Relaxed structures: F-43m GaN(100) on Fm-3m BaO(100)

8 cells of GaN(100) on 5 of BaO(100), with [001] along [01-3]; the film is strained by −3.0% and −3.0% in the plane and +3.2% along its normal. The learned potential PET-MAD placed the film on the substrate, for up to three pairs of terminations. DFT then relaxed up to 6 Å on each side of the interface, with the rest of the substrate held and the rest of the film rigid, and the same atoms of each slab alone.

The interface (35 Ba, 72 Ga, 72 N and 35 O atoms), relaxed in r2SCAN+rVV10:
214
Lattice="3.9007 7.8013 0 -7.8013 3.9007 0 0 0 51.84" pbc="T T F"
Ba -3.901 3.9 6.702
Ba 0 3.9 6.702
Ba -3.901 7.8 6.702
Ba -0.001 7.8 6.702
Ba 3.9 7.8 6.702
O -1.955 1.942 6.84
O -5.856 5.843 6.84
O -1.955 5.843 6.84
O 1.946 5.843 6.84
O -1.955 9.743 6.84
O -0.007 0.004 9.374
Ba -1.947 1.954 9.432
O -3.908 3.905 9.374
O -0.007 3.905 9.374
Ba -5.848 5.855 9.432
Ba -1.947 5.855 9.432
Ba 1.953 5.855 9.432
O -3.908 7.806 9.374
O -0.007 7.806 9.374
Ba -1.947 9.755 9.432
Ba 0 0 12.212
O -1.95 1.95 12.212
Ba -3.901 3.901 12.212
Ba 0 3.901 12.212
O -5.851 5.851 12.212
O -1.95 5.851 12.212
O 1.95 5.851 12.212
Ba -3.901 7.801 12.212
Ba 0 7.801 12.212
O -1.95 9.752 12.212
O 0 0 14.97
Ba -1.95 1.95 14.97
O -3.901 3.901 14.97
O 0 3.901 14.97
Ba -5.851 5.851 14.97
Ba -1.95 5.851 14.97
Ba 1.95 5.851 14.97
O -3.901 7.801 14.97
O 0 7.801 14.97
Ba -1.95 9.752 14.97
Ba 0 0 17.729
O -1.95 1.95 17.729
Ba -3.901 3.901 17.729
Ba 0 3.901 17.729
O -5.851 5.851 17.729
O -1.95 5.851 17.729
O 1.95 5.851 17.729
Ba -3.901 7.801 17.729
Ba 0 7.801 17.729
O -1.95 9.752 17.729
O 0.001 3.903 20.396
O -3.884 3.988 20.447
O -3.915 7.719 20.45
Ba -1.951 9.752 20.438
Ba -2 1.971 20.482
Ba -5.816 5.798 20.502
Ba 2.002 5.829 20.483
Ba -1.985 5.903 20.5
O 0.064 7.806 20.527
O 3.837 7.801 20.525
Ba -0.002 3.9 22.94
O -1.948 9.757 22.921
O -2.063 2.172 23.251
O 2.064 5.627 23.251
O -6.248 5.782 23.31
O -1.553 5.923 23.309
Ba -0.018 8.126 23.305
Ba -3.882 11.377 23.31
Ba -4.197 4.031 23.746
Ba -3.605 7.671 23.744
Ga -2.124 2.269 25.12
Ga 2.124 5.531 25.12
Ga -1.101 5.806 25.154
Ga -6.701 5.897 25.154
N -0.567 1.067 25.778
N -3.985 2.192 25.772
N 0.567 6.733 25.779
N -3.815 9.507 25.771
N -1.448 3.887 25.882
N 1.448 3.914 25.886
N -5.234 5.176 26.031
N -2.569 6.522 26.03
Ga -4.823 3.636 27.005
Ga -2.978 8.062 27.005
Ga 0.122 8.562 26.991
Ga -4.021 10.937 26.992
Ga -2.233 5.026 27.235
Ga -5.567 6.673 27.236
Ga -0.865 2.264 27.278
Ga 0.865 5.532 27.277
N -2.366 1.463 28.244
N -6.399 3.367 28.19
N 2.366 6.334 28.244
N -1.401 8.331 28.19
N 0.628 2.495 28.387
N -3.55 4.317 28.358
N -0.628 5.302 28.387
N -4.25 7.381 28.359
Ga -6.798 4.828 29.433
Ga -1.002 6.87 29.433
Ga 1.951 7.799 29.439
Ga -1.95 9.749 29.4
Ga -2.947 2.878 29.455
Ga 0.001 3.899 29.547
Ga -3.9 5.849 29.492
Ga -4.853 8.82 29.455
N -0.478 0.474 30.597
N -4.411 2.425 30.607
N -1.489 3.388 30.629
N 1.49 4.409 30.629
N -5.371 5.357 30.622
N -2.429 6.341 30.622
N 0.48 7.323 30.597
N -3.389 9.273 30.608
Ga -0.975 1.948 31.77
Ga -4.875 3.899 31.77
Ga -1.95 4.874 31.77
Ga 0.976 5.849 31.77
Ga -5.85 6.824 31.77
Ga -2.925 7.799 31.77
Ga 0.001 8.774 31.77
Ga -3.9 10.725 31.77
N -2.437 1.461 32.929
N 0.488 2.436 32.929
N -6.338 3.411 32.929
N -3.412 4.386 32.929
N -0.487 5.361 32.929
N 2.439 6.337 32.929
N -4.388 7.312 32.929
N -1.462 8.287 32.929
Ga -2.925 2.924 34.09
Ga 0.001 3.899 34.09
Ga -6.826 4.874 34.09
Ga -3.9 5.849 34.09
Ga -0.974 6.824 34.09
Ga 1.951 7.799 34.09
Ga -4.875 8.774 34.09
Ga -1.95 9.75 34.09
N -0.487 0.486 35.25
N -4.388 2.436 35.25
N -1.462 3.411 35.25
N 1.463 4.386 35.25
N -5.363 5.361 35.25
N -2.437 6.337 35.25
N 0.488 7.312 35.25
N -3.412 9.262 35.25
Ga -0.975 1.948 36.41
Ga -4.875 3.899 36.41
Ga -1.95 4.874 36.41
Ga 0.976 5.849 36.41
Ga -5.85 6.824 36.41
Ga -2.925 7.799 36.41
Ga 0.001 8.774 36.41
Ga -3.9 10.725 36.41
N -2.437 1.461 37.57
N 0.488 2.436 37.57
N -6.338 3.411 37.57
N -3.412 4.386 37.57
N -0.487 5.361 37.57
N 2.439 6.337 37.57
N -4.388 7.312 37.57
N -1.462 8.287 37.57
Ga -2.925 2.924 38.73
Ga 0.001 3.899 38.73
Ga -6.826 4.874 38.73
Ga -3.9 5.849 38.73
Ga -0.974 6.824 38.73
Ga 1.951 7.799 38.73
Ga -4.875 8.774 38.73
Ga -1.95 9.75 38.73
N -0.487 0.486 39.89
N -4.388 2.436 39.89
N -1.462 3.411 39.89
N 1.463 4.386 39.89
N -5.363 5.361 39.89
N -2.437 6.337 39.89
N 0.488 7.312 39.89
N -3.412 9.262 39.89
Ga -0.974 1.948 41.044
Ga -4.875 3.898 41.044
Ga -1.948 4.874 41.044
Ga 0.976 5.849 41.044
Ga -5.849 6.824 41.044
Ga -2.924 7.799 41.044
Ga 0.002 8.774 41.044
Ga -3.899 10.725 41.044
N -2.435 1.46 42.2
N 0.486 2.434 42.198
N -6.335 3.41 42.2
N -3.414 4.384 42.198
N -0.484 5.36 42.2
N 2.437 6.334 42.198
N -4.385 7.311 42.2
N -1.464 8.285 42.198
Ga -2.924 2.923 43.36
Ga 0.004 3.896 43.36
Ga -6.825 4.873 43.36
Ga -3.896 5.846 43.36
Ga -0.974 6.824 43.36
Ga 1.955 7.797 43.36
Ga -4.875 8.774 43.36
Ga -1.946 9.747 43.36
N -0.521 0.588 44.534
N -4.421 2.538 44.534
N -1.426 3.305 44.53
N 1.429 4.489 44.534
N -5.327 5.256 44.53
N -2.471 6.439 44.534
N 0.524 7.206 44.53
N -3.376 9.156 44.53
Ga -1.947 4.871 45.143
Ga -5.848 6.822 45.143
Ga 0.003 8.772 45.143
Ga -3.897 10.722 45.143

The strained slab of F-43m GaN(100) alone (72 Ga and 72 N atoms), relaxed in r2SCAN+rVV10:
144
Lattice="3.9007 7.8013 0 -7.8013 3.9007 0 0 0 33.6" pbc="T T F"
Ga -2.924 2.921 6.896
Ga -6.825 4.872 6.896
Ga -0.974 6.822 6.896
Ga -4.875 8.772 6.896
N -0.595 0.448 7.512
N -4.496 2.398 7.512
N -1.353 3.446 7.512
N 1.355 4.349 7.512
N -5.254 5.396 7.512
N -2.545 6.299 7.512
N 0.597 7.347 7.512
N -3.304 9.297 7.512
Ga -0.974 1.947 8.683
Ga -4.874 3.897 8.683
Ga -1.949 4.873 8.683
Ga 0.977 5.848 8.683
Ga -5.85 6.823 8.683
Ga -2.924 7.798 8.683
Ga 0.001 8.773 8.683
Ga -3.899 10.724 8.683
N -2.435 1.456 9.851
N 0.488 2.438 9.852
N -6.336 3.406 9.851
N -3.413 4.389 9.852
N -0.485 5.357 9.851
N 2.438 6.339 9.852
N -4.386 7.307 9.851
N -1.462 8.289 9.852
Ga -2.923 2.923 11.004
Ga 0.002 3.898 11.006
Ga -6.824 4.873 11.004
Ga -3.898 5.848 11.006
Ga -0.973 6.823 11.004
Ga 1.953 7.798 11.006
Ga -4.873 8.774 11.004
Ga -1.948 9.749 11.006
N -0.485 0.485 12.162
N -4.385 2.435 12.162
N -1.461 3.41 12.162
N 1.466 4.385 12.162
N -5.361 5.36 12.162
N -2.435 6.336 12.162
N 0.49 7.311 12.162
N -3.411 9.261 12.162
Ga -0.972 1.948 13.317
Ga -4.872 3.898 13.317
Ga -1.947 4.873 13.317
Ga 0.979 5.848 13.317
Ga -5.848 6.823 13.317
Ga -2.922 7.799 13.317
Ga 0.003 8.774 13.317
Ga -3.897 10.724 13.317
N -2.434 1.46 14.477
N 0.491 2.435 14.477
N -6.335 3.41 14.477
N -3.41 4.386 14.477
N -0.484 5.361 14.477
N 2.441 6.336 14.477
N -4.385 7.311 14.477
N -1.459 8.286 14.477
Ga -2.922 2.923 15.637
Ga 0.003 3.898 15.637
Ga -6.823 4.873 15.637
Ga -3.897 5.848 15.637
Ga -0.972 6.823 15.637
Ga 1.954 7.799 15.637
Ga -4.872 8.774 15.637
Ga -1.947 9.749 15.637
N -0.484 0.485 16.797
N -4.385 2.435 16.797
N -1.459 3.41 16.797
N 1.466 4.386 16.797
N -5.36 5.361 16.797
N -2.435 6.336 16.797
N 0.491 7.311 16.797
N -3.41 9.261 16.797
Ga -0.972 1.948 17.957
Ga -4.872 3.898 17.957
Ga -1.947 4.873 17.957
Ga 0.979 5.848 17.957
Ga -5.848 6.823 17.957
Ga -2.922 7.799 17.957
Ga 0.003 8.774 17.957
Ga -3.897 10.724 17.957
N -2.434 1.46 19.117
N 0.491 2.435 19.117
N -6.335 3.41 19.117
N -3.41 4.386 19.117
N -0.484 5.361 19.117
N 2.441 6.336 19.117
N -4.385 7.311 19.117
N -1.459 8.286 19.117
Ga -2.922 2.923 20.277
Ga 0.003 3.898 20.277
Ga -6.823 4.873 20.277
Ga -3.897 5.848 20.277
Ga -0.972 6.823 20.277
Ga 1.954 7.799 20.277
Ga -4.872 8.774 20.277
Ga -1.947 9.749 20.277
N -0.484 0.485 21.437
N -4.385 2.435 21.437
N -1.459 3.41 21.437
N 1.466 4.386 21.437
N -5.36 5.361 21.437
N -2.435 6.336 21.437
N 0.491 7.311 21.437
N -3.41 9.261 21.437
Ga -0.971 1.947 22.591
Ga -4.872 3.898 22.591
Ga -1.946 4.873 22.591
Ga 0.979 5.848 22.591
Ga -5.846 6.823 22.591
Ga -2.922 7.798 22.591
Ga 0.005 8.774 22.591
Ga -3.896 10.724 22.591
N -2.432 1.459 23.747
N 0.489 2.433 23.745
N -6.332 3.409 23.747
N -3.412 4.383 23.745
N -0.481 5.36 23.747
N 2.439 6.334 23.745
N -4.382 7.31 23.747
N -1.461 8.284 23.745
Ga -2.921 2.922 24.907
Ga 0.007 3.895 24.907
Ga -6.822 4.872 24.907
Ga -3.894 5.846 24.907
Ga -0.971 6.823 24.907
Ga 1.957 7.796 24.907
Ga -4.872 8.773 24.907
Ga -1.943 9.746 24.907
N -0.518 0.587 26.081
N -4.419 2.538 26.081
N -1.423 3.305 26.077
N 1.432 4.488 26.081
N -5.324 5.255 26.077
N -2.468 6.438 26.081
N 0.527 7.205 26.077
N -3.374 9.156 26.077
Ga -1.944 4.871 26.691
Ga -5.845 6.821 26.691
Ga 0.006 8.771 26.691
Ga -3.895 10.722 26.691

The interface (35 Ba, 72 Ga, 72 N and 35 O atoms), relaxed in r2SCAN+rVV10:
214
Lattice="3.9007 7.8013 0 -7.8013 3.9007 0 0 0 53.76" pbc="T T F"
Ba -3.901 3.9 6.766
Ba 0 3.9 6.766
Ba -3.901 7.8 6.766
Ba -0.001 7.8 6.766
Ba 3.9 7.8 6.766
O -1.955 1.942 6.904
O -5.856 5.843 6.904
O -1.955 5.843 6.904
O 1.946 5.843 6.904
O -1.955 9.743 6.904
O -0.007 0.004 9.438
O -3.908 3.905 9.438
O -0.007 3.905 9.438
O -3.908 7.806 9.438
O -0.007 7.806 9.438
Ba -1.947 1.954 9.496
Ba -5.848 5.855 9.496
Ba -1.947 5.855 9.496
Ba 1.953 5.855 9.496
Ba -1.947 9.755 9.496
Ba 0 0 12.276
O -1.95 1.95 12.276
Ba -3.901 3.901 12.276
Ba 0 3.901 12.276
O -5.851 5.851 12.276
O -1.95 5.851 12.276
O 1.95 5.851 12.276
Ba -3.901 7.801 12.276
Ba 0 7.801 12.276
O -1.95 9.752 12.276
O 0 0 15.034
Ba -1.95 1.95 15.034
O -3.901 3.901 15.034
O 0 3.901 15.034
Ba -5.851 5.851 15.034
Ba -1.95 5.851 15.034
Ba 1.95 5.851 15.034
O -3.901 7.801 15.034
O 0 7.801 15.034
Ba -1.95 9.752 15.034
Ba 0 0 17.792
O -1.95 1.95 17.792
Ba -3.901 3.901 17.792
Ba 0 3.901 17.792
O -5.851 5.851 17.792
O -1.95 5.851 17.792
O 1.95 5.851 17.792
Ba -3.901 7.801 17.792
Ba 0 7.801 17.792
O -1.95 9.752 17.792
O -7.768 3.902 20.5
O -3.892 3.877 20.509
O -3.899 7.819 20.497
O -0.008 7.797 20.517
Ba -1.945 1.949 20.596
O 0.007 3.913 20.574
Ba -5.836 5.846 20.591
Ba -1.959 5.847 20.598
Ba 1.956 5.866 20.59
Ba -1.933 9.749 20.613
O -1.846 1.919 23.065
O -1.948 5.782 23.078
O -5.838 5.902 23.064
O 1.917 5.893 23.087
O -1.904 9.732 23.171
Ba -7.759 3.92 23.492
Ba 0.009 3.936 23.478
Ba -3.915 7.811 23.484
Ba 0.005 7.779 23.537
Ba -3.894 3.852 23.584
N -2.947 2.844 26
N -6.875 4.489 26.026
N -0.505 6.649 26.044
N -4.727 8.216 26.019
Ga -3.343 4.352 27.095
Ga -4.161 6.748 27.078
Ga -2.438 1.622 27.234
Ga 2.736 5.595 27.241
Ga 0.732 1.92 27.262
Ga -6.23 3.308 27.263
Ga -0.378 5.301 27.278
Ga -1.226 7.799 27.277
N -0.854 1.687 28.343
N -4.732 3.608 28.399
N -1.769 4.594 28.371
N 1.179 5.531 28.381
N -5.705 6.51 28.394
N -2.751 7.504 28.374
N 0.176 8.535 28.377
N -3.75 10.378 28.353
Ga -0.361 0.18 29.491
Ga -1.296 3.151 29.533
Ga 1.625 4.055 29.543
Ga -2.269 6.047 29.543
Ga 0.684 7.035 29.511
Ga -3.23 8.94 29.539
Ga -4.247 2.172 29.551
Ga -5.214 5.062 29.558
N -2.759 2.638 30.693
N 0.16 3.604 30.706
N -6.702 4.568 30.685
N -3.736 5.555 30.695
N -0.787 6.539 30.684
N 2.117 7.508 30.687
N -4.71 8.473 30.693
N -1.791 9.455 30.709
Ga -2.276 1.174 31.844
Ga 0.644 2.135 31.846
Ga -6.185 3.12 31.847
Ga -0.322 5.073 31.846
Ga 2.603 6.037 31.843
Ga -1.295 7.99 31.847
Ga -3.248 4.091 31.851
Ga -4.225 7.019 31.851
N -0.813 1.654 33.005
N -4.713 3.604 33.005
N -1.788 4.58 33.005
N 1.137 5.555 33.005
N -5.689 6.53 33.005
N -2.763 7.505 33.005
N 0.162 8.48 33.005
N -3.738 10.431 33.005
Ga -0.325 0.191 34.165
Ga -4.226 2.142 34.165
Ga -1.3 3.117 34.165
Ga 1.625 4.092 34.165
Ga -5.201 5.067 34.165
Ga -2.276 6.042 34.165
Ga 0.65 7.018 34.165
Ga -3.251 8.968 34.165
N -2.763 2.629 35.325
N 0.162 3.604 35.325
N -6.664 4.58 35.325
N -3.738 5.555 35.325
N -0.813 6.53 35.325
N 2.113 7.505 35.325
N -4.713 8.48 35.325
N -1.788 9.456 35.325
Ga -2.276 1.167 36.485
Ga 0.65 2.142 36.485
Ga -6.176 3.117 36.485
Ga -3.251 4.092 36.485
Ga -0.325 5.067 36.485
Ga 2.6 6.042 36.485
Ga -4.226 7.018 36.485
Ga -1.301 7.993 36.485
N -0.813 1.654 37.645
N -4.713 3.604 37.645
N -1.788 4.58 37.645
N 1.137 5.555 37.645
N -5.689 6.53 37.645
N -2.763 7.505 37.645
N 0.162 8.48 37.645
N -3.738 10.431 37.645
Ga -0.325 0.191 38.805
Ga -4.226 2.142 38.805
Ga -1.3 3.117 38.805
Ga 1.625 4.092 38.805
Ga -5.201 5.067 38.805
Ga -2.276 6.042 38.805
Ga 0.65 7.018 38.805
Ga -3.251 8.968 38.805
N -2.763 2.629 39.965
N 0.162 3.604 39.965
N -6.664 4.58 39.965
N -3.738 5.555 39.965
N -0.813 6.53 39.965
N 2.113 7.505 39.965
N -4.713 8.48 39.965
N -1.788 9.456 39.965
Ga -2.276 1.167 41.125
Ga 0.65 2.142 41.125
Ga -6.176 3.117 41.125
Ga -3.251 4.092 41.125
Ga -0.325 5.067 41.125
Ga 2.6 6.042 41.125
Ga -4.226 7.018 41.125
Ga -1.301 7.993 41.125
N -0.812 1.65 42.281
N -4.713 3.601 42.281
N -1.789 4.581 42.29
N 1.138 5.551 42.281
N -5.69 6.531 42.29
N -2.763 7.501 42.281
N 0.161 8.482 42.29
N -3.74 10.432 42.29
Ga -0.327 0.202 43.439
Ga -4.228 2.152 43.439
Ga -1.295 3.106 43.429
Ga 1.623 4.102 43.439
Ga -5.196 5.056 43.429
Ga -2.278 6.053 43.439
Ga 0.655 7.006 43.429
Ga -3.245 8.957 43.429
N -2.754 2.624 44.6
N 0.159 3.594 44.601
N -6.655 4.575 44.6
N -3.741 5.545 44.601
N -0.804 6.525 44.6
N 2.11 7.495 44.601
N -4.705 8.475 44.6
N -1.791 9.445 44.601
Ga 0.874 2.2 45.756
Ga -3.027 4.15 45.756
Ga -0.539 4.98 45.754
Ga 2.824 6.1 45.756
Ga -4.439 6.93 45.754
Ga -1.076 8.051 45.756
Ga 1.412 8.881 45.754
Ga -2.489 10.831 45.754
N -1.82 4.685 46.985
N -5.721 6.635 46.985
N 0.13 8.586 46.985
N -3.771 10.536 46.985

The strained slab of F-43m GaN(100) alone (72 Ga and 72 N atoms), relaxed in r2SCAN+rVV10:
144
Lattice="3.9007 7.8013 0 -7.8013 3.9007 0 0 0 34.56" pbc="T T F"
N -1.805 2.658 6.964
N -7.44 4.03 6.964
N -1.589 5.98 6.964
N -3.755 8.509 6.964
Ga -0.067 1.849 7.703
Ga -2.494 4.29 7.705
Ga -2.017 7.699 7.702
Ga -4.444 10.141 7.705
Ga -2.583 1.448 8.138
Ga -6.09 3.53 8.137
Ga -0.239 5.48 8.137
Ga -4.532 7.299 8.137
N -4.433 3.775 8.955
N 1.418 5.725 8.955
N -6.004 6.501 8.955
N -0.154 8.451 8.956
N -1.034 1.488 9.332
N -1.501 4.583 9.332
N -2.983 7.339 9.332
N -3.451 10.434 9.332
Ga -4.281 2.201 10.23
Ga 1.57 4.151 10.23
Ga -5.182 5.152 10.23
Ga 0.67 7.101 10.23
Ga -1.267 3.053 10.393
Ga -2.253 5.975 10.393
Ga 3.598 7.926 10.394
Ga -3.218 8.904 10.393
N -2.812 2.611 11.461
N 0.208 3.605 11.489
N -6.603 4.597 11.461
N -3.764 5.532 11.489
N -0.752 6.548 11.461
N 2.087 7.482 11.489
N -4.762 8.462 11.461
N -1.742 9.456 11.489
Ga -2.284 1.163 12.627
Ga 0.681 2.136 12.632
Ga -6.157 3.122 12.627
Ga -3.261 4.072 12.632
Ga -0.306 5.072 12.627
Ga 2.59 6.023 12.632
Ga -4.234 7.014 12.627
Ga -1.269 7.987 12.632
N -0.805 1.649 13.786
N -4.706 3.6 13.786
N -1.78 4.575 13.786
N 1.145 5.55 13.786
N -5.681 6.525 13.786
N -2.755 7.5 13.786
N 0.17 8.476 13.786
N -3.731 10.426 13.786
Ga -0.318 0.187 14.946
Ga -4.218 2.137 14.946
Ga -1.293 3.112 14.946
Ga 1.633 4.087 14.946
Ga -5.193 5.063 14.946
Ga -2.268 6.038 14.946
Ga 0.658 7.013 14.946
Ga -3.243 8.963 14.946
N -2.756 2.625 16.106
N 0.17 3.6 16.106
N -6.656 4.575 16.106
N -3.731 5.55 16.106
N -0.805 6.525 16.106
N 2.12 7.5 16.106
N -4.706 8.476 16.106
N -1.78 9.451 16.106
Ga -2.268 1.162 17.266
Ga 0.658 2.137 17.266
Ga -6.169 3.112 17.266
Ga -3.243 4.087 17.266
Ga -0.318 5.063 17.266
Ga 2.608 6.038 17.266
Ga -4.218 7.013 17.266
Ga -1.293 7.988 17.266
N -0.805 1.649 18.426
N -4.706 3.6 18.426
N -1.78 4.575 18.426
N 1.145 5.55 18.426
N -5.681 6.525 18.426
N -2.755 7.5 18.426
N 0.17 8.476 18.426
N -3.731 10.426 18.426
Ga -0.318 0.187 19.586
Ga -4.218 2.137 19.586
Ga -1.293 3.112 19.586
Ga 1.633 4.087 19.586
Ga -5.193 5.063 19.586
Ga -2.268 6.038 19.586
Ga 0.658 7.013 19.586
Ga -3.243 8.963 19.586
N -2.756 2.625 20.746
N 0.17 3.6 20.746
N -6.656 4.575 20.746
N -3.731 5.55 20.746
N -0.805 6.525 20.746
N 2.12 7.5 20.746
N -4.706 8.476 20.746
N -1.78 9.451 20.746
Ga -2.268 1.162 21.906
Ga 0.658 2.137 21.906
Ga -6.169 3.112 21.906
Ga -3.243 4.087 21.906
Ga -0.318 5.063 21.906
Ga 2.608 6.038 21.906
Ga -4.218 7.013 21.906
Ga -1.293 7.988 21.906
N -0.804 1.646 23.063
N -4.705 3.596 23.063
N -1.782 4.576 23.071
N 1.146 5.546 23.063
N -5.682 6.526 23.071
N -2.755 7.497 23.063
N 0.169 8.477 23.071
N -3.732 10.427 23.071
Ga -0.32 0.197 24.22
Ga -4.22 2.147 24.22
Ga -1.287 3.101 24.21
Ga 1.631 4.098 24.22
Ga -5.188 5.051 24.21
Ga -2.27 6.048 24.22
Ga 0.663 7.002 24.21
Ga -3.238 8.952 24.21
N -2.747 2.619 25.382
N 0.167 3.59 25.383
N -6.647 4.57 25.382
N -3.733 5.54 25.383
N -0.796 6.52 25.382
N 2.118 7.49 25.383
N -4.697 8.47 25.382
N -1.783 9.441 25.383
Ga 0.882 2.195 26.538
Ga -3.019 4.145 26.538
Ga -0.531 4.975 26.535
Ga 2.832 6.096 26.538
Ga -4.432 6.926 26.535
Ga -1.069 8.046 26.538
Ga 1.419 8.876 26.535
Ga -2.481 10.826 26.535
N -1.813 4.68 27.767
N -5.713 6.631 27.767
N 0.138 8.581 27.767
N -3.763 10.531 27.767
